Relaxed structures: Cmc21 K2S3(010) on I-4 Cu2ZnSnS4(100)

2 cells of K2S3(010) on 2 of Cu2ZnSnS4(100), with [101] along [001]; the film is strained by +4.8% and +3.8% in the plane and −3.0% along its normal. The learned potential PET-MAD placed the film on the substrate, for up to three pairs of terminations. DFT then relaxed up to 6 Å on each side of the interface, with the rest of the substrate held and the rest of the film rigid, and the same atoms of each slab alone.

The interface (36 Cu, 32 K, 120 S, 18 Sn and 18 Zn atoms), relaxed in r2SCAN+rVV10:
224
Lattice="0 10.7689 0 -10.7916 0 0 0 0 57.6" pbc="T T F"
S -6.854 6.584 7.139
S -1.458 6.584 7.139
S -9.363 9.623 7.075
S -3.967 9.623 7.075
Sn -8.13 8.156 8.388
Sn -2.735 8.156 8.388
Zn -5.644 5.97 8.839
Zn -0.248 5.97 8.839
Cu -10.537 10.191 8.781
Cu -5.141 10.191 8.781
Cu -8.105 2.675 9.606
Cu -2.709 2.675 9.606
S -9.551 1.166 9.932
S -4.156 1.166 9.932
S -6.653 4.163 9.985
S -1.258 4.163 9.985
S -9.369 6.748 10.082
S -3.973 6.748 10.082
S -6.733 9.38 10.063
S -1.338 9.38 10.063
Cu -10.773 8.05 11.343
Cu -5.377 8.05 11.343
Sn -10.763 2.676 11.448
Sn -5.367 2.676 11.448
Cu -8.063 5.372 11.359
Cu -2.667 5.372 11.359
Zn -8.083 10.719 11.357
Zn -2.687 10.719 11.357
S -6.69 6.687 12.659
S -1.294 6.687 12.659
S -9.53 9.462 12.697
S -4.134 9.462 12.697
S -6.816 1.28 12.822
S -1.42 1.28 12.822
S -9.329 4.11 12.793
S -3.933 4.11 12.793
Cu -5.396 0 14.086
Cu 0 0 14.086
Cu -8.094 2.692 14.086
Cu -2.698 2.692 14.086
Zn -5.396 5.385 14.086
Zn 0 5.385 14.086
Sn -8.094 8.077 14.086
Sn -2.698 8.077 14.086
S -9.399 1.3 15.356
S -4.003 1.3 15.356
S -6.823 4.085 15.391
S -1.428 4.085 15.391
S -9.486 6.684 15.513
S -4.091 6.684 15.513
S -6.666 9.469 15.478
S -1.27 9.469 15.478
Zn -8.094 0 16.783
Zn -2.698 0 16.783
Sn -5.396 2.692 16.783
Sn 0 2.692 16.783
Cu -8.094 5.385 16.783
Cu -2.698 5.385 16.783
Cu -5.396 8.077 16.783
Cu 0 8.077 16.783
S -6.701 6.684 18.054
S -1.305 6.684 18.054
S -9.521 9.469 18.088
S -4.125 9.469 18.088
S -6.789 1.3 18.211
S -1.393 1.3 18.211
S -9.364 4.085 18.176
S -3.968 4.085 18.176
Cu -5.396 0 19.481
Cu 0 0 19.481
Cu -8.094 2.692 19.481
Cu -2.698 2.692 19.481
Zn -5.396 5.385 19.481
Zn 0 5.385 19.481
Sn -8.094 8.077 19.481
Sn -2.698 8.077 19.481
S -9.399 1.3 20.752
S -4.003 1.3 20.752
S -6.823 4.085 20.786
S -1.428 4.085 20.786
S -9.486 6.684 20.909
S -4.091 6.684 20.909
S -6.666 9.469 20.874
S -1.27 9.469 20.874
Zn -8.094 0 22.179
Zn -2.698 0 22.179
Sn -5.396 2.692 22.179
Sn 0 2.692 22.179
Cu -8.094 5.385 22.179
Cu -2.698 5.385 22.179
Cu -5.396 8.077 22.179
Cu 0 8.077 22.179
S -6.701 6.684 23.45
S -1.305 6.684 23.45
S -9.521 9.469 23.484
S -4.125 9.469 23.484
S -6.789 1.3 23.607
S -1.393 1.3 23.607
S -9.364 4.085 23.572
S -3.968 4.085 23.572
Cu -5.396 0 24.877
Cu 0 0 24.877
Cu -8.094 2.692 24.877
Cu -2.698 2.692 24.877
Zn -5.396 5.385 24.877
Zn 0 5.385 24.877
Sn -8.094 8.077 24.877
Sn -2.698 8.077 24.877
S -9.373 1.277 26.144
S -3.998 1.31 26.149
S -6.834 4.09 26.176
S -1.466 4.097 26.196
S -9.511 6.705 26.312
S -4.073 6.659 26.281
S -6.627 9.447 26.256
S -1.278 9.473 26.279
Sn -0.064 2.627 27.516
Cu -5.371 8.027 27.541
Zn -8.017 0.008 27.565
Sn -5.378 2.722 27.567
Cu -2.711 5.398 27.617
Cu -8.046 5.456 27.558
Cu -0.072 8.032 27.648
Zn -2.745 10.74 27.591
S -9.395 4.066 28.819
S -4.138 9.398 28.847
S -9.458 9.459 28.788
S -6.679 6.728 28.874
S -1.459 6.753 28.938
S -4.099 4.202 29
S -6.642 1.225 29.054
S -1.449 1.296 29.069
Cu -8.042 2.695 29.878
Zn -10.471 5.789 29.884
Cu -0.352 10.36 29.973
Cu -2.779 2.808 30.064
Sn -8.057 8.165 30.316
Cu -5.456 10.475 30.391
Zn -5.497 5.501 30.465
Sn -2.713 8.348 30.571
S -9.108 6.425 31.541
S -0.701 8.988 31.712
S -4.014 6.711 31.816
S -7.019 9.664 31.831
S -8.156 2.906 32.073
S -3.824 10.343 32.136
S -2.872 2.81 32.257
S -6.607 4.364 32.294
S -2.184 0.864 32.583
S -10.105 3.349 32.593
K -0.849 6.205 33.089
K -9.665 0.106 33.335
K -5.704 1.506 33.26
K -4.3 4.959 34.191
K -7.137 7.935 34.584
K -2.79 9.231 34.964
K -1.572 2.633 35.068
K -8.286 3.781 35.168
S -10.352 8.241 35.679
S -7.416 0.448 35.787
S -1.947 5.922 35.94
S -5.015 2.717 36.036
S -10.672 6.237 36.156
S -5.389 0.672 36.255
S -10.698 0.821 36.984
S -5.314 6.223 36.996
S -1.921 0.444 37.434
S -10.377 2.851 37.432
S -7.317 5.828 37.434
S -4.981 8.236 37.432
K -2.836 3.715 37.971
K -8.232 9.1 37.971
K -7.04 2.535 38.353
K -1.644 7.92 38.353
K -9.736 5.23 39.641
K -4.341 10.614 39.641
K -0.14 1.024 40.026
K -5.536 6.408 40.026
S -7.679 0.16 40.565
S -4.618 3.137 40.56
S -2.284 5.544 40.565
S -10.013 8.522 40.56
S -2.61 3.524 41.008
S -8.005 8.908 41.008
S -8.006 3.524 41.777
S -2.61 8.909 41.777
S -2.283 0.159 42.219
S -10.015 3.136 42.222
S -7.679 5.544 42.219
S -4.619 8.52 42.222
K -5.534 1.023 42.758
K -0.139 6.407 42.758
K -4.342 5.228 43.14
K -9.738 10.612 43.14
K -1.643 2.538 44.428
K -7.038 7.922 44.428
K -8.234 3.716 44.813
K -2.838 9.1 44.813
S -7.315 0.445 45.348
S -1.92 5.83 45.348
S -4.981 2.852 45.352
S -10.377 8.236 45.352
S -5.309 0.831 45.79
S -10.705 6.216 45.79
S -10.729 0.828 46.629
S -5.333 6.212 46.629
S -1.938 0.438 47.124
S -10.331 2.828 47.126
S -7.334 5.822 47.124
S -4.936 8.212 47.126
K -2.818 3.701 47.502
K -8.214 9.086 47.502
K -7.069 2.556 47.832
K -1.673 7.941 47.832
K -4.627 0.12 49.003
K -10.022 5.505 49.003
K -10.78 0.882 49.746
K -5.384 6.266 49.746
S -7.661 0.182 49.981
S -4.688 3.149 49.987
S -2.265 5.567 49.981
S -10.084 8.534 49.987
S -2.738 3.617 50.537
S -8.133 9.001 50.537

The strained slab of Cmc21 K2S3(010) alone (32 K and 48 S atoms), relaxed in r2SCAN+rVV10:
80
Lattice="0 10.7689 0 -10.7916 0 0 0 0 32" pbc="T T F"
S -8.211 3.701 6.8
S -2.805 9.073 6.803
S -2.286 0.211 7.482
S -10.114 3.171 7.482
S -7.691 5.604 7.487
S -4.713 8.549 7.478
K -5.368 0.861 7.628
K -10.776 6.253 7.629
K -10.007 0.1 8.312
K -4.618 5.482 8.312
K -1.668 2.556 9.534
K -7.065 7.941 9.535
K -8.192 3.675 9.863
K -2.796 9.059 9.864
S -7.339 0.455 10.291
S -4.949 2.827 10.284
S -1.945 5.84 10.293
S -10.347 8.213 10.288
S -5.33 0.823 10.761
S -10.727 6.207 10.762
S -10.708 0.832 11.6
S -5.312 6.216 11.6
S -1.927 0.447 12.047
S -10.383 2.855 12.044
S -7.323 5.832 12.047
S -4.987 8.239 12.044
K -2.843 3.719 12.583
K -8.238 9.103 12.583
K -7.046 2.539 12.965
K -1.651 7.923 12.965
K -9.742 5.233 14.253
K -4.347 10.618 14.253
K -0.146 1.027 14.638
K -5.542 6.412 14.638
S -7.685 0.163 15.177
S -4.624 3.141 15.173
S -2.29 5.548 15.177
S -10.019 8.525 15.173
S -2.616 3.527 15.62
S -8.011 8.912 15.62
S -8.012 3.528 16.389
S -2.616 8.912 16.389
S -2.289 0.163 16.831
S -10.021 3.139 16.834
S -7.685 5.547 16.831
S -4.625 8.524 16.834
K -5.54 1.026 17.37
K -0.145 6.411 17.37
K -4.348 5.231 17.752
K -9.744 10.616 17.752
K -1.649 2.541 19.041
K -7.045 7.926 19.041
K -8.24 3.719 19.425
K -2.844 9.104 19.425
S -7.322 0.449 19.96
S -4.987 2.855 19.964
S -1.926 5.833 19.96
S -10.383 8.24 19.964
S -5.315 0.835 20.402
S -10.711 6.219 20.402
S -10.735 0.831 21.241
S -5.34 6.216 21.241
S -1.944 0.441 21.736
S -10.337 2.831 21.738
S -7.34 5.826 21.736
S -4.942 8.216 21.738
K -2.824 3.705 22.114
K -8.22 9.089 22.114
K -7.075 2.56 22.444
K -1.679 7.944 22.444
K -4.633 0.123 23.615
K -10.028 5.508 23.615
K -10.786 0.885 24.358
K -5.391 6.27 24.358
S -7.667 0.186 24.593
S -4.694 3.153 24.599
S -2.271 5.57 24.593
S -10.09 8.537 24.599
S -2.744 3.62 25.149
S -8.14 9.005 25.149

The interface (36 Cu, 32 K, 120 S, 18 Sn and 18 Zn atoms), relaxed in r2SCAN+rVV10:
224
Lattice="0 10.7689 0 -10.7916 0 0 0 0 57.6" pbc="T T F"
S -8.949 4.797 7.072
S -3.553 4.797 7.072
S -7.422 6.274 7.176
S -2.027 6.274 7.176
Sn -8.668 8.341 8.286
Sn -3.272 8.341 8.286
Zn -5.405 5.524 8.462
Zn -0.009 5.524 8.462
Cu -8.528 3.329 8.662
Cu -3.132 3.329 8.662
Cu -10.445 10.395 9.052
Cu -5.049 10.395 9.052
S -9.293 1.409 9.595
S -3.897 1.409 9.595
S -6.723 4.079 9.747
S -1.327 4.079 9.747
S -6.783 9.297 9.759
S -1.387 9.297 9.759
S -9.54 6.74 9.97
S -4.144 6.74 9.97
Sn -10.755 2.68 11.15
Sn -5.36 2.68 11.15
Cu -8.086 5.37 11.065
Cu -2.69 5.37 11.065
Zn -8.018 10.751 11.058
Zn -2.622 10.751 11.058
Cu -5.447 8.118 11.213
Cu -0.051 8.118 11.213
S -6.726 6.667 12.417
S -1.33 6.667 12.417
S -9.498 9.521 12.427
S -4.102 9.521 12.427
S -6.78 1.289 12.543
S -1.385 1.289 12.543
S -9.333 4.083 12.526
S -3.938 4.083 12.526
Cu -5.396 0 13.822
Cu 0 0 13.822
Cu -8.094 2.692 13.822
Cu -2.698 2.692 13.822
Zn -5.396 5.385 13.822
Zn 0 5.385 13.822
Sn -8.094 8.077 13.822
Sn -2.698 8.077 13.822
S -9.399 1.3 15.093
S -4.003 1.3 15.093
S -6.823 4.085 15.128
S -1.428 4.085 15.128
S -9.486 6.684 15.25
S -4.091 6.684 15.25
S -6.666 9.469 15.215
S -1.27 9.469 15.215
Zn -8.094 0 16.52
Zn -2.698 0 16.52
Sn -5.396 2.692 16.52
Sn 0 2.692 16.52
Cu -8.094 5.385 16.52
Cu -2.698 5.385 16.52
Cu -5.396 8.077 16.52
Cu 0 8.077 16.52
S -6.701 6.684 17.791
S -1.305 6.684 17.791
S -9.521 9.469 17.825
S -4.125 9.469 17.825
S -6.789 1.3 17.948
S -1.393 1.3 17.948
S -9.364 4.085 17.913
S -3.968 4.085 17.913
Cu -5.396 0 19.218
Cu 0 0 19.218
Cu -8.094 2.692 19.218
Cu -2.698 2.692 19.218
Zn -5.396 5.385 19.218
Zn 0 5.385 19.218
Sn -8.094 8.077 19.218
Sn -2.698 8.077 19.218
S -9.399 1.3 20.489
S -4.003 1.3 20.489
S -6.823 4.085 20.523
S -1.428 4.085 20.523
S -9.486 6.684 20.646
S -4.091 6.684 20.646
S -6.666 9.469 20.611
S -1.27 9.469 20.611
Zn -8.094 0 21.916
Zn -2.698 0 21.916
Sn -5.396 2.692 21.916
Sn 0 2.692 21.916
Cu -8.094 5.385 21.916
Cu -2.698 5.385 21.916
Cu -5.396 8.077 21.916
Cu 0 8.077 21.916
S -6.701 6.684 23.187
S -1.305 6.684 23.187
S -9.521 9.469 23.221
S -4.125 9.469 23.221
S -6.789 1.3 23.343
S -1.393 1.3 23.343
S -9.364 4.085 23.309
S -3.968 4.085 23.309
Cu -5.396 0 24.614
Cu 0 0 24.614
Cu -8.094 2.692 24.614
Cu -2.698 2.692 24.614
Zn -5.396 5.385 24.614
Zn 0 5.385 24.614
Sn -8.094 8.077 24.614
Sn -2.698 8.077 24.614
S -9.414 1.331 25.869
S -4.027 1.32 25.868
S -6.814 4.053 25.946
S -1.414 4.062 25.932
S -9.477 6.655 26.023
S -4.106 6.689 26.022
S -6.666 9.481 26.015
S -1.296 9.494 26
Zn -8.143 0.019 27.294
Zn -2.779 0.014 27.291
Cu -2.766 5.339 27.259
Cu -8.099 5.377 27.325
Cu -0.053 8.003 27.255
Cu -5.375 8.066 27.323
Sn -5.432 2.623 27.36
Sn -10.736 2.729 27.354
S -1.37 6.633 28.509
S -6.773 6.759 28.546
S -9.557 9.433 28.474
S -4.05 9.399 28.626
S -4.044 4.135 28.708
S -1.432 1.332 28.77
S -9.289 4.078 28.79
S -6.86 1.27 28.868
Cu -2.313 3.174 29.701
Zn -5.857 5.168 29.803
Cu -5.731 10.313 29.83
Cu -0.19 10.514 29.839
Zn -10.58 5.697 29.895
Sn -2.011 8.586 29.885
Sn -7.835 8.536 30.057
Cu -7.872 2.949 30.238
S -1.327 4.326 31.288
S -9.467 7.062 31.313
S -6.467 4.091 31.598
S -3.574 7.422 31.849
S -10.319 0.198 31.917
S -9.342 2.035 31.912
S -5.283 10.523 32.026
S -10.707 3.46 32.609
S -3.657 9.31 32.672
K -2.359 1.491 32.763
K -7.015 6.79 33.04
S -6.905 10.056 33.173
K -0.574 8.334 33.315
K -6.465 2.343 33.876
K -3.657 5.522 34.716
K -9.263 0.247 34.913
K -10.045 4.608 35.298
K -4.818 9.85 35.411
S -3.884 2.32 35.659
S -6.93 5.276 35.833
S -9.289 7.675 35.798
S -1.617 10.639 35.774
S -1.875 1.918 36.103
S -7.271 7.312 36.216
S -7.292 1.919 37.017
S -1.911 7.298 36.954
S -9.309 2.303 37.437
S -1.577 5.28 37.434
S -3.913 7.687 37.437
S -6.973 10.664 37.434
K -4.828 4.416 37.973
K -10.224 9.8 37.973
K -3.636 0.211 38.355
K -9.032 5.596 38.355
K -0.937 2.901 39.643
K -6.332 8.286 39.643
K -7.528 1.723 40.028
K -2.132 7.107 40.028
S -4.276 2.587 40.567
S -6.609 4.994 40.563
S -9.671 7.971 40.567
S -1.214 10.378 40.563
S -4.602 4.607 41.01
S -9.997 9.992 41.01
S -9.998 4.607 41.779
S -4.602 9.991 41.779
S -9.671 2.587 42.221
S -1.215 4.995 42.224
S -4.275 7.972 42.221
S -6.611 10.38 42.224
K -2.131 1.724 42.76
K -7.526 7.108 42.76
K -6.334 2.904 43.142
K -0.939 8.288 43.142
K -9.03 0.209 44.431
K -3.635 5.593 44.431
K -10.226 4.415 44.815
K -4.83 9.8 44.815
S -3.912 2.301 45.35
S -9.307 7.686 45.35
S -6.973 5.279 45.355
S -1.578 10.664 45.355
S -1.905 1.915 45.792
S -7.301 7.3 45.792
S -7.325 1.919 46.632
S -1.93 7.303 46.632
S -9.325 2.309 47.126
S -1.532 5.303 47.128
S -3.93 7.693 47.126
S -6.928 10.688 47.128
K -4.81 4.43 47.504
K -10.206 9.814 47.504
K -3.665 0.191 47.834
K -9.061 5.575 47.834
K -1.223 2.627 49.005
K -6.619 8.011 49.005
K -7.376 1.865 49.748
K -1.981 7.249 49.748
S -4.257 2.564 49.983
S -6.68 4.982 49.989
S -9.653 7.949 49.983
S -1.284 10.366 49.989
S -4.73 4.514 50.539
S -10.125 9.899 50.539

The interface (36 Cu, 32 K, 120 S, 18 Sn and 18 Zn atoms), relaxed in r2SCAN+rVV10:
224
Lattice="0 10.7689 0 -10.7916 0 0 0 0 57.6" pbc="T T F"
S -8.949 4.797 6.975
S -3.553 4.797 6.975
S -7.422 6.274 7.079
S -2.027 6.274 7.079
Sn -8.668 8.341 8.189
Sn -3.272 8.341 8.189
Zn -5.405 5.524 8.365
Zn -0.009 5.524 8.365
Cu -8.528 3.329 8.565
Cu -3.132 3.329 8.565
Cu -10.445 10.395 8.955
Cu -5.049 10.395 8.955
S -9.293 1.409 9.498
S -3.897 1.409 9.498
S -6.723 4.079 9.65
S -1.327 4.079 9.65
S -6.783 9.297 9.663
S -1.387 9.297 9.663
S -9.54 6.74 9.873
S -4.144 6.74 9.873
Cu -8.086 5.37 10.968
Cu -2.69 5.37 10.968
Zn -8.018 10.751 10.961
Zn -2.622 10.751 10.961
Sn -10.755 2.68 11.053
Sn -5.36 2.68 11.053
Cu -5.447 8.118 11.116
Cu -0.051 8.118 11.116
S -6.726 6.667 12.32
S -1.33 6.667 12.32
S -9.498 9.521 12.33
S -4.102 9.521 12.33
S -6.78 1.289 12.446
S -1.385 1.289 12.446
S -9.333 4.083 12.429
S -3.938 4.083 12.429
Cu -5.396 0 13.726
Cu 0 0 13.726
Cu -8.094 2.692 13.726
Cu -2.698 2.692 13.726
Zn -5.396 5.385 13.726
Zn 0 5.385 13.726
Sn -8.094 8.077 13.726
Sn -2.698 8.077 13.726
S -9.399 1.3 14.996
S -4.003 1.3 14.996
S -6.823 4.085 15.031
S -1.428 4.085 15.031
S -6.666 9.469 15.118
S -1.27 9.469 15.118
S -9.486 6.684 15.153
S -4.091 6.684 15.153
Zn -8.094 0 16.423
Zn -2.698 0 16.423
Sn -5.396 2.692 16.423
Sn 0 2.692 16.423
Cu -8.094 5.385 16.423
Cu -2.698 5.385 16.423
Cu -5.396 8.077 16.423
Cu 0 8.077 16.423
S -6.701 6.684 17.694
S -1.305 6.684 17.694
S -9.521 9.469 17.729
S -4.125 9.469 17.729
S -9.364 4.085 17.816
S -3.968 4.085 17.816
S -6.789 1.3 17.851
S -1.393 1.3 17.851
Cu -5.396 0 19.121
Cu 0 0 19.121
Cu -8.094 2.692 19.121
Cu -2.698 2.692 19.121
Zn -5.396 5.385 19.121
Zn 0 5.385 19.121
Sn -8.094 8.077 19.121
Sn -2.698 8.077 19.121
S -9.399 1.3 20.392
S -4.003 1.3 20.392
S -6.823 4.085 20.426
S -1.428 4.085 20.426
S -9.486 6.684 20.549
S -4.091 6.684 20.549
S -6.666 9.469 20.514
S -1.27 9.469 20.514
Zn -8.094 0 21.819
Zn -2.698 0 21.819
Sn -5.396 2.692 21.819
Sn 0 2.692 21.819
Cu -8.094 5.385 21.819
Cu -2.698 5.385 21.819
Cu -5.396 8.077 21.819
Cu 0 8.077 21.819
S -6.701 6.684 23.09
S -1.305 6.684 23.09
S -9.521 9.469 23.124
S -4.125 9.469 23.124
S -6.789 1.3 23.247
S -1.393 1.3 23.247
S -9.364 4.085 23.212
S -3.968 4.085 23.212
Cu -5.396 0 24.517
Cu 0 0 24.517
Cu -8.094 2.692 24.517
Cu -2.698 2.692 24.517
Zn -5.396 5.385 24.517
Zn 0 5.385 24.517
Sn -8.094 8.077 24.517
Sn -2.698 8.077 24.517
S -9.429 1.325 25.769
S -4.033 1.334 25.765
S -6.814 4.068 25.833
S -1.415 4.061 25.81
S -9.476 6.675 25.933
S -4.086 6.683 25.933
S -6.684 9.486 25.894
S -1.276 9.484 25.904
Zn -2.769 0.025 27.189
Cu -8.095 5.39 27.244
Cu -2.683 5.379 27.199
Cu -5.416 8.067 27.222
Cu -0.001 8.07 27.215
Zn -8.201 10.744 27.195
Sn -5.376 2.707 27.277
Sn 0 2.691 27.262
S -1.278 6.65 28.427
S -6.71 6.7 28.447
S -9.479 9.39 28.519
S -4.063 9.407 28.456
S -6.88 1.287 28.642
S -9.364 4.109 28.638
S -3.964 4.168 28.613
S -1.479 1.323 28.697
Cu -5.926 10.18 29.315
Cu -0.558 10.184 29.366
Cu -7.636 3.181 29.636
Cu -2.337 3.196 29.713
Zn -10.609 5.712 29.947
Zn -5.324 5.639 30.017
Sn -2.317 8.335 29.969
Sn -7.691 8.376 30.053
S -0.96 3.984 31.226
S -6.479 4.083 31.19
S -3.855 6.95 31.22
S -9.241 6.915 31.282
K -8.94 4.217 32.924
K -4.333 9.425 33.032
K -10.653 8.8 33.176
K -4.589 3.341 33.303
S -1.391 4.187 33.326
S -9.688 1.05 34.023
S -7.449 9.397 33.977
S -1.903 5.989 34.201
S -7.741 0.598 34.439
S -3.903 6.119 34.625
S -2.356 0.648 35.113
S -7.608 6.028 35.197
S -4.381 1.011 35.518
S -9.634 6.382 35.533
S -2.019 9.397 35.526
S -7.245 4.022 35.651
K -10.616 3.236 36.077
K -5.283 8.464 36.156
K -9.544 9.61 36.52
K -4.251 4.082 36.898
K -1.485 6.959 37.687
K -6.873 1.544 37.773
K -2.625 0.404 38.193
K -8.021 5.788 38.193
S -10.164 1.268 38.733
S -1.706 3.675 38.728
S -4.768 6.652 38.733
S -7.102 9.059 38.728
S -10.49 3.288 39.176
S -5.094 8.673 39.176
S -5.095 3.288 39.944
S -10.491 8.672 39.944
S -4.768 1.268 40.387
S -7.104 3.676 40.389
S -10.164 6.653 40.387
S -1.708 9.061 40.389
K -8.019 0.405 40.925
K -2.623 5.789 40.925
K -1.431 1.584 41.307
K -6.827 6.969 41.307
K -9.523 4.274 42.596
K -4.128 9.659 42.596
K -5.323 3.096 42.981
K -10.719 8.481 42.981
S -9.8 0.982 43.515
S -2.07 3.96 43.52
S -4.404 6.367 43.515
S -7.466 9.345 43.52
S -7.792 0.596 43.963
S -2.397 5.98 43.963
S -2.397 0.595 44.731
S -7.793 5.98 44.731
S -4.406 0.984 45.176
S -7.466 3.961 45.174
S -9.802 6.368 45.176
S -2.07 9.345 45.174
K -10.717 3.097 45.713
K -5.321 8.481 45.713
K -4.129 4.277 46.095
K -9.525 9.661 46.095
K -6.763 1.636 47.321
K -1.368 7.021 47.321
K -2.688 0.319 47.724
K -8.084 5.703 47.724
S -1.729 3.682 48.346
S -7.125 9.066 48.346
S -10.119 1.291 48.351
S -4.723 6.675 48.351
S -10.504 3.307 48.798
S -5.108 8.691 48.798
S -5.08 3.329 49.525
S -10.476 8.713 49.525
S -4.723 1.316 49.959
S -7.09 3.682 49.97
S -10.119 6.7 49.959
S -1.695 9.067 49.97
K -7.811 0.598 50.433
K -2.415 5.982 50.433
K -1.592 1.424 50.621
K -6.988 6.808 50.621

The strained slab of Cmc21 K2S3(010) alone (32 K and 48 S atoms), relaxed in r2SCAN+rVV10:
80
Lattice="0 10.7689 0 -10.7916 0 0 0 0 30.72" pbc="T T F"
K -9.684 4.117 6.693
K -4.286 9.497 6.692
K -5.113 3.287 6.854
K -10.504 8.676 6.851
S -9.786 0.979 7.341
S -2.033 4 7.348
S -4.393 6.36 7.343
S -7.426 9.387 7.349
S -7.762 0.643 7.765
S -2.369 6.025 7.765
S -2.388 0.627 8.533
S -7.784 6.013 8.533
S -4.417 0.979 8.966
S -7.428 3.985 8.963
S -9.813 6.367 8.965
S -2.029 9.368 8.961
K 0 2.996 9.573
K -5.391 8.385 9.573
K -9.455 9.71 9.949
K -4.061 4.326 9.95
K -6.825 1.588 11.169
K -1.428 6.971 11.169
K -2.635 0.388 11.6
K -8.03 5.772 11.6
S -10.173 1.252 12.139
S -1.716 3.658 12.135
S -4.778 6.636 12.139
S -7.112 9.043 12.135
S -10.499 3.272 12.582
S -5.104 8.656 12.582
S -5.104 3.272 13.351
S -10.5 8.656 13.351
S -4.777 1.252 13.793
S -7.113 3.66 13.796
S -10.173 6.637 13.793
S -1.717 9.044 13.796
K -8.028 0.389 14.332
K -2.633 5.773 14.332
K -1.441 1.568 14.714
K -6.836 6.953 14.714
K -9.533 4.258 16.003
K -4.137 9.643 16.003
K -5.332 3.08 16.387
K -10.728 8.464 16.387
S -9.809 0.966 16.922
S -2.08 3.944 16.927
S -4.414 6.351 16.922
S -7.476 9.328 16.927
S -7.802 0.58 17.369
S -2.406 5.964 17.369
S -2.406 0.579 18.138
S -7.802 5.964 18.138
S -4.415 0.968 18.583
S -7.475 3.945 18.58
S -9.811 6.352 18.583
S -2.08 9.329 18.58
K -10.726 3.081 19.119
K -5.33 8.465 19.119
K -4.138 4.261 19.501
K -9.534 9.645 19.501
K -6.773 1.62 20.728
K -1.377 7.005 20.728
K -2.697 0.303 21.131
K -8.093 5.687 21.131
S -10.128 1.275 21.757
S -1.738 3.665 21.752
S -4.732 6.659 21.757
S -7.134 9.05 21.752
S -10.513 3.291 22.205
S -5.117 8.675 22.205
S -5.089 3.313 22.932
S -10.485 8.697 22.932
S -4.732 1.3 23.366
S -7.1 3.666 23.377
S -10.128 6.684 23.366
S -1.704 9.05 23.377
K -7.82 0.582 23.84
K -2.424 5.966 23.84
K -1.601 1.407 24.028
K -6.997 6.792 24.028
